Relaxed structures: amorphous Si0.5Y0.5O1.07N0.46 on 4H-SiC

The learned potential PET-MAD made the insulator by melting and quenching. DFT then relaxed each cell, the stacks only partly.

A periodic stack with two interfaces, and hydrogen caps where the channel is cut (C120H24N23O51Si141Y21), relaxed in r2SCAN:
380
Lattice="9.2284 5.328 0 -9.2284 5.328 0 0 0 46.3573" pbc="T T T"
Si -4.623 2.681 -0.001
Si 3.068 5.319 0.013
Si 1.56 7.981 0.009
Si 6.128 5.339 0.077
Si 0.006 10.626 0.401
C -3.073 1.78 0.633
C 0.008 1.766 0.59
C -1.496 4.438 0.623
C 1.544 4.435 0.643
C 4.606 4.437 0.622
C -4.596 4.462 0.592
C -6.123 7.115 0.601
C -3.057 7.101 0.611
C -0.003 7.1 0.564
C 3.079 7.095 0.634
C -7.667 4.428 0.651
C 7.674 4.433 0.664
Si -3.08 1.782 2.511
Si 0.002 1.78 2.543
Si -1.532 4.445 2.495
Si 1.54 4.441 2.51
Si 4.605 4.436 2.502
Si -4.605 4.452 2.48
Si -6.133 7.111 2.482
Si -3.073 7.096 2.48
Si -0.008 7.09 2.482
Si 3.076 7.096 2.51
Si -7.676 4.434 2.559
Si -1.549 9.759 2.567
C -1.538 0.888 3.142
C 1.538 0.888 3.142
C -6.152 3.552 3.142
C -3.076 3.552 3.142
C 0 3.552 3.142
C 3.076 3.552 3.142
C 6.152 3.552 3.142
C -4.614 6.216 3.142
C -1.538 6.216 3.142
C 1.538 6.216 3.142
C 4.614 6.216 3.142
C 0 8.88 3.142
Si -1.538 0.888 5.036
Si 1.538 0.888 5.036
Si -6.152 3.552 5.036
Si -3.076 3.552 5.036
Si 0 3.552 5.036
Si 3.076 3.552 5.036
Si 6.152 3.552 5.036
Si -4.614 6.216 5.036
Si -1.538 6.216 5.036
Si 1.538 6.216 5.036
Si 4.614 6.216 5.036
Si 0 8.88 5.036
C -3.076 1.776 5.666
C 0 1.776 5.666
C 3.076 1.776 5.666
C -7.69 4.44 5.666
C -4.614 4.44 5.666
C -1.538 4.44 5.666
C 1.538 4.44 5.666
C 4.614 4.44 5.666
C 7.69 4.44 5.666
C -3.076 7.104 5.666
C 0 7.104 5.666
C 3.076 7.104 5.666
Si -3.076 1.776 7.554
Si 0 1.776 7.554
Si 3.076 1.776 7.554
Si -7.69 4.44 7.554
Si -4.614 4.44 7.554
Si -1.538 4.44 7.554
Si 1.538 4.44 7.554
Si 4.614 4.44 7.554
Si 7.69 4.44 7.554
Si -3.076 7.104 7.554
Si 0 7.104 7.554
Si 3.076 7.104 7.554
C 0 0 8.178
C -4.614 2.664 8.178
C -1.538 2.664 8.178
C 1.538 2.664 8.178
C 4.614 2.664 8.178
C -6.152 5.328 8.178
C -3.076 5.328 8.178
C 0 5.328 8.178
C 3.076 5.328 8.178
C 6.152 5.328 8.178
C -1.538 7.992 8.178
C 1.538 7.992 8.178
Si 0 0 10.071
Si -4.614 2.664 10.071
Si -1.538 2.664 10.071
Si 1.538 2.664 10.071
Si 4.614 2.664 10.071
Si -6.152 5.328 10.071
Si -3.076 5.328 10.071
Si 0 5.328 10.071
Si 3.076 5.328 10.071
Si 6.152 5.328 10.071
Si -1.538 7.992 10.071
Si 1.538 7.992 10.071
C -3.076 1.776 10.702
C 0 1.776 10.702
C 3.076 1.776 10.702
C -7.69 4.44 10.702
C -4.614 4.44 10.702
C -1.538 4.44 10.702
C 1.538 4.44 10.702
C 4.614 4.44 10.702
C 7.69 4.44 10.702
C -3.076 7.104 10.702
C 0 7.104 10.702
C 3.076 7.104 10.702
H -3.076 1.776 11.772
H 0 1.776 11.772
H 3.076 1.776 11.772
H -7.69 4.44 11.772
H -4.614 4.44 11.772
H -1.538 4.44 11.772
H 1.538 4.44 11.772
H 4.614 4.44 11.772
H 7.69 4.44 11.772
H -3.076 7.104 11.772
H 0 7.104 11.772
H 3.076 7.104 11.772
H -3.076 1.776 15.632
H 0 1.776 15.632
H 3.076 1.776 15.632
H -7.69 4.44 15.632
H -4.614 4.44 15.632
H -1.538 4.44 15.632
H 1.538 4.44 15.632
H 4.614 4.44 15.632
H 7.69 4.44 15.632
H -3.076 7.104 15.632
H 0 7.104 15.632
H 3.076 7.104 15.632
C -3.076 1.776 16.702
C 0 1.776 16.702
C 3.076 1.776 16.702
C -7.69 4.44 16.702
C -4.614 4.44 16.702
C -1.538 4.44 16.702
C 1.538 4.44 16.702
C 4.614 4.44 16.702
C 7.69 4.44 16.702
C -3.076 7.104 16.702
C 0 7.104 16.702
C 3.076 7.104 16.702
Si 0 0 17.333
Si -4.614 2.664 17.333
Si -1.538 2.664 17.333
Si 1.538 2.664 17.333
Si 4.614 2.664 17.333
Si -6.152 5.328 17.333
Si -3.076 5.328 17.333
Si 0 5.328 17.333
Si 3.076 5.328 17.333
Si 6.152 5.328 17.333
Si -1.538 7.992 17.333
Si 1.538 7.992 17.333
C 0 0 19.227
C -4.614 2.664 19.227
C -1.538 2.664 19.227
C 1.538 2.664 19.227
C 4.614 2.664 19.227
C -6.152 5.328 19.227
C -3.076 5.328 19.227
C 0 5.328 19.227
C 3.076 5.328 19.227
C 6.152 5.328 19.227
C -1.538 7.992 19.227
C 1.538 7.992 19.227
Si -3.076 1.776 19.85
Si 0 1.776 19.85
Si 3.076 1.776 19.85
Si -7.69 4.44 19.85
Si -4.614 4.44 19.85
Si -1.538 4.44 19.85
Si 1.538 4.44 19.85
Si 4.614 4.44 19.85
Si 7.69 4.44 19.85
Si -3.076 7.104 19.85
Si 0 7.104 19.85
Si 3.076 7.104 19.85
C -3.076 1.776 21.738
C 0 1.776 21.738
C 3.076 1.776 21.738
C -7.69 4.44 21.738
C -4.614 4.44 21.738
C -1.538 4.44 21.738
C 1.538 4.44 21.738
C 4.614 4.44 21.738
C 7.69 4.44 21.738
C -3.076 7.104 21.738
C 0 7.104 21.738
C 3.076 7.104 21.738
Si -1.538 0.888 22.369
Si 1.538 0.888 22.369
Si -6.152 3.552 22.369
Si -3.076 3.552 22.369
Si 0 3.552 22.369
Si 3.076 3.552 22.369
Si 6.152 3.552 22.369
Si -4.614 6.216 22.369
Si -1.538 6.216 22.369
Si 1.538 6.216 22.369
Si 4.614 6.216 22.369
Si 0 8.88 22.369
C -1.538 0.888 24.262
C 1.538 0.888 24.262
C -6.152 3.552 24.262
C -3.076 3.552 24.262
C 0 3.552 24.262
C 3.076 3.552 24.262
C 6.152 3.552 24.262
C -4.614 6.216 24.262
C -1.538 6.216 24.262
C 1.538 6.216 24.262
C 4.614 6.216 24.262
C 0 8.88 24.262
Si 0.001 1.772 24.837
Si 3.072 1.779 24.914
Si -4.617 4.442 24.889
Si 1.548 4.437 24.912
Si 4.61 4.439 24.921
Si -1.537 4.45 24.851
Si -3.084 7.106 24.908
Si -0.001 7.109 24.884
Si 3.082 7.109 24.923
Si 6.144 7.098 24.852
Si -1.542 9.754 24.894
Si 1.534 9.758 24.904
C -0.017 1.766 26.704
C -1.534 4.457 26.73
C -0.007 7.106 26.741
C 6.144 7.101 26.712
C 3.044 1.775 26.833
C -4.617 4.447 26.77
C 1.547 4.431 26.837
C 4.601 4.447 26.815
C -3.113 7.103 26.813
C -1.553 9.738 26.772
C 1.519 9.752 26.818
C 3.093 7.132 26.86
Si -1.555 2.668 27.16
Si 9.187 5.305 27.337
Si 1.484 2.647 27.391
Si -4.561 2.69 27.41
Si -6.162 5.303 27.449
Si -3.078 5.329 27.364
Si 0.009 5.342 27.364
Si 6.164 5.33 27.41
Si 1.514 7.972 27.428
Si 4.588 2.678 27.471
Si 3.088 5.355 27.532
Si -1.57 7.965 27.476
O -1.515 2.695 28.908
O -0.151 0.231 28.97
O -4.182 2.821 29.045
O -2.94 5.091 29.028
O 6.224 5.442 28.997
O 0.028 5.487 29
O 1.145 2.46 29.09
O 4.525 2.694 29.119
O -6.151 5.271 29.05
O 3.122 5.468 29.142
O 1.322 7.799 29.105
N -1.512 7.762 29.155
Si -0.268 1.712 29.573
Si -0.093 7.032 29.616
Si -2.879 3.577 29.69
Y 4.823 4.787 30.421
Y -6.086 6.893 30.41
O -0.623 1.62 31.111
Y -2.527 6.861 31.157
O -0.04 6.883 31.229
N -2.511 3.67 31.274
Y 2.357 6.968 31.307
O 2.914 3.595 31.424
O 4.428 6.539 31.677
O -4.563 6.574 31.799
O 6.214 3.64 31.861
Si -1.296 2.795 32.175
N 0.129 3.607 32.624
Si 1.792 3.899 32.591
Y -4.27 3.145 32.736
N 2.61 8.7 32.671
O 1.898 5.503 32.926
Y 7.367 5.032 33.272
O -2.123 6.009 33.268
N -2.13 1.938 33.397
Y 4.62 2.907 33.407
O 0.401 10.403 33.427
O 2.399 2.98 33.818
Si 1.486 9.215 33.755
Y -0.074 5.695 33.965
Y 0.559 1.892 34.645
O 6.09 4.069 34.63
O 0.584 7.961 34.639
N -3.837 4.156 34.729
Si -2.995 5.636 34.678
N -4.13 6.857 34.988
O -0.729 3.666 35.185
O -7.256 4.386 35.343
Y -2.678 2.547 35.687
O -1.15 0.832 35.832
N -1.738 5.95 35.91
Y -5.558 5.719 36.214
Si 0.964 8.642 36.16
O 1.923 1.69 36.288
Y -2.917 8.047 36.4
Si -0.761 4.681 36.509
N 0.861 5.076 36.637
N -0.421 9.171 37.049
Si 7.893 5.347 37.233
N 2.012 7.727 37.228
O 6.174 4.906 37.271
O -1.563 3.593 37.502
Si 1.79 6.014 37.643
O 4.915 7.246 37.596
O -5.279 4.377 37.794
O -4.629 7.586 37.842
Y 2.349 3.093 37.86
N 3.293 5.251 37.958
Si 4.936 5.65 38.139
Si 3.574 8.216 38.127
N -1.334 0.972 38.617
Si -0.991 2.63 38.781
O 0.545 2.952 38.917
Y 0.248 8.181 39.071
O 1.065 6.116 39.168
O 5.237 5.23 39.722
N 3.24 7.857 39.724
O -1.787 8.39 39.833
O -1.902 3.285 39.968
Y -4.028 8.052 39.983
O 2.941 3.356 40.106
O 0.616 9.945 40.179
Y 2.844 5.567 40.418
Y 7.511 5.124 40.674
Si 3.709 8.36 41.266
Si -2.347 3.198 41.5
Si -7.872 5.119 41.536
Si 2.7 2.547 41.566
N -5.012 7.167 41.712
N 1.413 1.455 41.766
N -3.974 3.442 41.844
O -6.492 4.275 41.824
O -1.949 1.646 42.02
O 3.331 6.949 42.106
O 2.164 4.064 42.398
O -1.409 4.236 42.377
O 6.189 4.236 42.443
O 0.175 9.951 42.633
Y -4.689 5.692 43.321
Y 5.257 6.714 43.271
Y 0.105 7.773 43.413
Y 0.01 1.442 43.54
Si 6.136 3.628 43.973
Si 1.708 4.279 44.003
Si -1.468 4.368 44.033
N 0.134 5.176 44.433
N -4.376 8.03 44.545
N -1.526 2.747 44.615
N 1.504 2.744 44.635
N -2.771 5.293 44.576
N -1.594 8.296 44.581
O 2.886 5.222 44.707
O -6.264 5.373 44.718
O 6.136 5.207 44.772
O 4.581 7.937 44.763
O 1.547 8.045 44.761
Si -4.572 7.984 46.228
Si -1.561 2.678 46.315
Si 1.585 2.661 46.321
Si -3.013 5.337 46.271
Si 0.043 5.312 46.288
Si -6.141 5.353 46.313
Si -1.553 7.996 46.286

A periodic stack with two interfaces, and hydrogen caps where the channel is cut (C120H24N23O51Si141Y21), relaxed in r2SCAN:
380
Lattice="9.2284 5.328 0 -9.2284 5.328 0 0 0 45.8208" pbc="T T T"
Si 1.584 2.673 0.006
Si 3.057 5.347 -0.002
Si -3.031 5.383 0.014
Si -1.531 8.046 0.035
Si 1.53 7.969 0.027
Si 4.595 8 -0.003
Si -4.592 8 0.057
Si 0.009 5.342 0.201
C 0.014 1.777 0.525
C -4.6 4.475 0.536
C -3.079 1.814 0.6
C -7.669 4.446 0.592
C 4.598 4.439 0.585
C 7.65 4.491 0.598
C -6.126 7.107 0.647
C -3.064 7.138 0.646
C 1.553 4.428 0.672
C -1.545 4.468 0.671
C -0.012 7.135 0.701
C 3.074 7.115 0.668
Si -3.075 1.777 2.484
Si -0.002 1.772 2.475
Si -7.683 4.438 2.504
Si -4.611 4.443 2.494
Si -1.547 4.441 2.539
Si 1.549 4.432 2.542
Si 4.613 4.44 2.494
Si 7.676 4.456 2.488
Si -6.147 7.104 2.533
Si -3.071 7.113 2.535
Si 3.076 7.104 2.528
Si -0.002 7.115 2.553
C -1.538 0.888 3.142
C 1.538 0.888 3.142
C -6.152 3.552 3.142
C -3.076 3.552 3.142
C 0 3.552 3.142
C 3.076 3.552 3.142
C 6.152 3.552 3.142
C -4.614 6.216 3.142
C -1.538 6.216 3.142
C 1.538 6.216 3.142
C 4.614 6.216 3.142
C 0 8.88 3.142
Si -1.538 0.888 5.036
Si 1.538 0.888 5.036
Si -6.152 3.552 5.036
Si -3.076 3.552 5.036
Si 0 3.552 5.036
Si 3.076 3.552 5.036
Si 6.152 3.552 5.036
Si -4.614 6.216 5.036
Si -1.538 6.216 5.036
Si 1.538 6.216 5.036
Si 4.614 6.216 5.036
Si 0 8.88 5.036
C -3.076 1.776 5.666
C 0 1.776 5.666
C 3.076 1.776 5.666
C -7.69 4.44 5.666
C -4.614 4.44 5.666
C -1.538 4.44 5.666
C 1.538 4.44 5.666
C 4.614 4.44 5.666
C 7.69 4.44 5.666
C -3.076 7.104 5.666
C 0 7.104 5.666
C 3.076 7.104 5.666
Si -3.076 1.776 7.554
Si 0 1.776 7.554
Si 3.076 1.776 7.554
Si -7.69 4.44 7.554
Si -4.614 4.44 7.554
Si -1.538 4.44 7.554
Si 1.538 4.44 7.554
Si 4.614 4.44 7.554
Si 7.69 4.44 7.554
Si -3.076 7.104 7.554
Si 0 7.104 7.554
Si 3.076 7.104 7.554
C 0 0 8.178
C -4.614 2.664 8.178
C -1.538 2.664 8.178
C 1.538 2.664 8.178
C 4.614 2.664 8.178
C -6.152 5.328 8.178
C -3.076 5.328 8.178
C 0 5.328 8.178
C 3.076 5.328 8.178
C 6.152 5.328 8.178
C -1.538 7.992 8.178
C 1.538 7.992 8.178
Si 0 0 10.071
Si -4.614 2.664 10.071
Si -1.538 2.664 10.071
Si 1.538 2.664 10.071
Si 4.614 2.664 10.071
Si -6.152 5.328 10.071
Si -3.076 5.328 10.071
Si 0 5.328 10.071
Si 3.076 5.328 10.071
Si 6.152 5.328 10.071
Si -1.538 7.992 10.071
Si 1.538 7.992 10.071
C -3.076 1.776 10.702
C 0 1.776 10.702
C 3.076 1.776 10.702
C -7.69 4.44 10.702
C -4.614 4.44 10.702
C -1.538 4.44 10.702
C 1.538 4.44 10.702
C 4.614 4.44 10.702
C 7.69 4.44 10.702
C -3.076 7.104 10.702
C 0 7.104 10.702
C 3.076 7.104 10.702
H -3.076 1.776 11.772
H 0 1.776 11.772
H 3.076 1.776 11.772
H -7.69 4.44 11.772
H -4.614 4.44 11.772
H -1.538 4.44 11.772
H 1.538 4.44 11.772
H 4.614 4.44 11.772
H 7.69 4.44 11.772
H -3.076 7.104 11.772
H 0 7.104 11.772
H 3.076 7.104 11.772
H -3.076 1.776 15.632
H 0 1.776 15.632
H 3.076 1.776 15.632
H -7.69 4.44 15.632
H -4.614 4.44 15.632
H -1.538 4.44 15.632
H 1.538 4.44 15.632
H 4.614 4.44 15.632
H 7.69 4.44 15.632
H -3.076 7.104 15.632
H 0 7.104 15.632
H 3.076 7.104 15.632
C -3.076 1.776 16.702
C 0 1.776 16.702
C 3.076 1.776 16.702
C -7.69 4.44 16.702
C -4.614 4.44 16.702
C -1.538 4.44 16.702
C 1.538 4.44 16.702
C 4.614 4.44 16.702
C 7.69 4.44 16.702
C -3.076 7.104 16.702
C 0 7.104 16.702
C 3.076 7.104 16.702
Si 0 0 17.333
Si -4.614 2.664 17.333
Si -1.538 2.664 17.333
Si 1.538 2.664 17.333
Si 4.614 2.664 17.333
Si -6.152 5.328 17.333
Si -3.076 5.328 17.333
Si 0 5.328 17.333
Si 3.076 5.328 17.333
Si 6.152 5.328 17.333
Si -1.538 7.992 17.333
Si 1.538 7.992 17.333
C 0 0 19.227
C -4.614 2.664 19.227
C -1.538 2.664 19.227
C 1.538 2.664 19.227
C 4.614 2.664 19.227
C -6.152 5.328 19.227
C -3.076 5.328 19.227
C 0 5.328 19.227
C 3.076 5.328 19.227
C 6.152 5.328 19.227
C -1.538 7.992 19.227
C 1.538 7.992 19.227
Si -3.076 1.776 19.85
Si 0 1.776 19.85
Si 3.076 1.776 19.85
Si -7.69 4.44 19.85
Si -4.614 4.44 19.85
Si -1.538 4.44 19.85
Si 1.538 4.44 19.85
Si 4.614 4.44 19.85
Si 7.69 4.44 19.85
Si -3.076 7.104 19.85
Si 0 7.104 19.85
Si 3.076 7.104 19.85
C -3.076 1.776 21.738
C 0 1.776 21.738
C 3.076 1.776 21.738
C -7.69 4.44 21.738
C -4.614 4.44 21.738
C -1.538 4.44 21.738
C 1.538 4.44 21.738
C 4.614 4.44 21.738
C 7.69 4.44 21.738
C -3.076 7.104 21.738
C 0 7.104 21.738
C 3.076 7.104 21.738
Si -1.538 0.888 22.369
Si 1.538 0.888 22.369
Si -6.152 3.552 22.369
Si -3.076 3.552 22.369
Si 0 3.552 22.369
Si 3.076 3.552 22.369
Si 6.152 3.552 22.369
Si -4.614 6.216 22.369
Si -1.538 6.216 22.369
Si 1.538 6.216 22.369
Si 4.614 6.216 22.369
Si 0 8.88 22.369
C -1.538 0.888 24.262
C 1.538 0.888 24.262
C -6.152 3.552 24.262
C -3.076 3.552 24.262
C 0 3.552 24.262
C 3.076 3.552 24.262
C 6.152 3.552 24.262
C -4.614 6.216 24.262
C -1.538 6.216 24.262
C 1.538 6.216 24.262
C 4.614 6.216 24.262
C 0 8.88 24.262
Si -0.005 1.772 24.908
Si -4.616 4.43 24.887
Si -1.532 4.437 24.87
Si 1.536 4.442 24.875
Si 4.617 4.428 24.888
Si -6.149 7.095 24.893
Si -3.078 7.107 24.89
Si -0.001 7.102 24.912
Si 3.072 7.105 24.879
Si 6.158 7.1 24.903
Si -1.546 9.762 24.905
Si 1.531 9.764 24.905
C -1.524 4.429 26.731
C 3.064 7.093 26.744
C -0.011 1.765 26.828
C -4.612 4.405 26.786
C 1.537 4.433 26.757
C 4.609 4.397 26.764
C -6.151 7.062 26.776
C -3.087 7.091 26.776
C -0.006 7.093 26.817
C 6.169 7.083 26.792
C -1.57 9.736 26.806
C 1.513 9.748 26.805
Si -3.068 5.307 27.287
Si 3.078 5.308 27.289
Si -1.552 2.679 27.422
Si 1.562 2.663 27.36
Si -6.152 5.276 27.401
Si 0.013 5.311 27.434
Si 6.125 5.297 27.446
Si 4.616 7.945 27.42
Si -1.559 7.964 27.449
Si 1.539 7.966 27.443
Si -0.053 10.619 27.422
Si -4.634 7.948 27.456
O 1.669 2.717 28.982
O -6.165 5.153 29.048
O -2.892 5.256 28.953
O 3.191 5.343 28.965
O -1.581 2.954 29.092
O 9.058 5.285 29.075
N 4.548 7.737 29.106
O -4.618 7.824 29.086
O -1.621 7.949 29.106
O 1.563 7.95 29.092
N -0.052 5.228 29.164
N 5.935 5.311 29.163
Si -1.515 4.507 29.649
Si 4.554 6.143 29.607
Y 1.464 0.919 30.131
Y -3.266 6.954 30.461
Y 3.218 8.732 30.526
Y 1.949 4.31 30.62
Y 0.083 7.187 30.596
Y 7.389 4.83 30.726
O -1.866 5.06 31.138
O 4.04 6.086 31.188
O 1.001 2.592 31.489
O -1.757 8.171 31.635
O -6.363 5.472 31.73
O -0.072 0.293 31.838
O 0.944 5.66 31.874
O 1.484 8.392 31.867
O -4.358 3.895 32.312
Si 0.02 1.826 32.525
O -1.432 2.435 32.527
O 3.397 3.886 32.547
O 5.878 4.857 32.642
Si 4.304 5.261 32.647
Si -5.09 5.254 32.717
O -4.149 6.583 32.697
Y -2.111 4.284 33.251
Y 1.273 9.891 33.389
O 3.559 6.189 33.773
Y -2.355 8.198 33.833
N 0.931 1.484 33.915
Y 0.85 6.12 33.931
O -1.318 6.333 33.871
Y 3.403 2.33 34.22
O -5.811 5.075 34.182
O -3.275 2.607 34.666
N 0.052 4.084 34.734
Y 3.73 8.064 34.86
N 1.23 8.246 34.988
Si 0.624 2.482 35.221
O -4.034 8.216 35.163
O -1.339 8.992 35.827
Si -2.466 2.491 36.042
N 2.073 2.514 36.179
N -0.755 2.26 36.256
Si -0.692 4.139 36.303
Si 0.26 8.748 36.297
N -2.405 4.156 36.544
O -4.692 5.696 36.887
O 3.823 7.44 36.868
O 6.242 6.558 36.977
O 0.763 10.178 36.989
Y -3.206 8.544 37.207
O 4.308 4.824 37.32
N 0.23 5.05 37.344
Si -3.288 5.228 37.553
Y -6.667 6.107 37.571
O 0.172 7.746 37.626
Si 4.717 6.37 37.664
Y 2.318 4.091 37.78
N -2.267 6.56 37.919
Y -0.974 0.585 38.043
Si -0.576 6.349 38.032
O -1.979 9.484 38.84
N 3.408 2.278 39.047
O -1.469 2.606 38.996
O -3.723 4.567 39.003
N 4.903 6.535 39.326
O 0.522 1.205 39.553
O -0.275 6.207 39.699
O 2.304 6.132 39.753
Si -0.185 2.605 40.021
N 1.192 3.731 40.049
Y -3.315 2.885 40.363
Si 2.826 2.988 40.492
Si 0.997 5.436 40.463
Si 3.814 5.948 40.468
Y -4.343 6.23 40.457
Y -1.155 8.243 40.465
O 3.75 4.339 40.811
O -1.092 2.99 41.354
O -4.582 4.383 41.508
N 3.103 1.873 41.768
N -2.675 6.998 41.757
N 0.42 8.919 41.804
N 4.037 6.877 41.873
N 0.758 5.675 42.069
Y 2.904 8.922 42.459
Y -1.232 4.548 42.825
Si 3.114 1.814 43.407
Si 4.422 6.324 43.449
Si -2.85 7.2 43.385
Si -0.045 8.815 43.393
Si 1.405 6.115 43.525
N 5.761 5.539 44.012
O -6.149 5.577 44.087
N 2.934 5.563 44.098
O -4.53 7.688 44.1
N 1.314 7.819 44.092
N -1.545 8.054 44.102
O 1.949 2.642 44.199
O -1.549 2.982 44.188
O -2.87 5.67 44.166
O 4.359 7.938 44.17
O 0.036 10.275 44.183
O 0.164 5.36 44.391
Si 6.086 5.396 45.641
Si -1.551 2.709 45.762
Si -6.152 5.363 45.799
Si -0.016 10.623 45.784
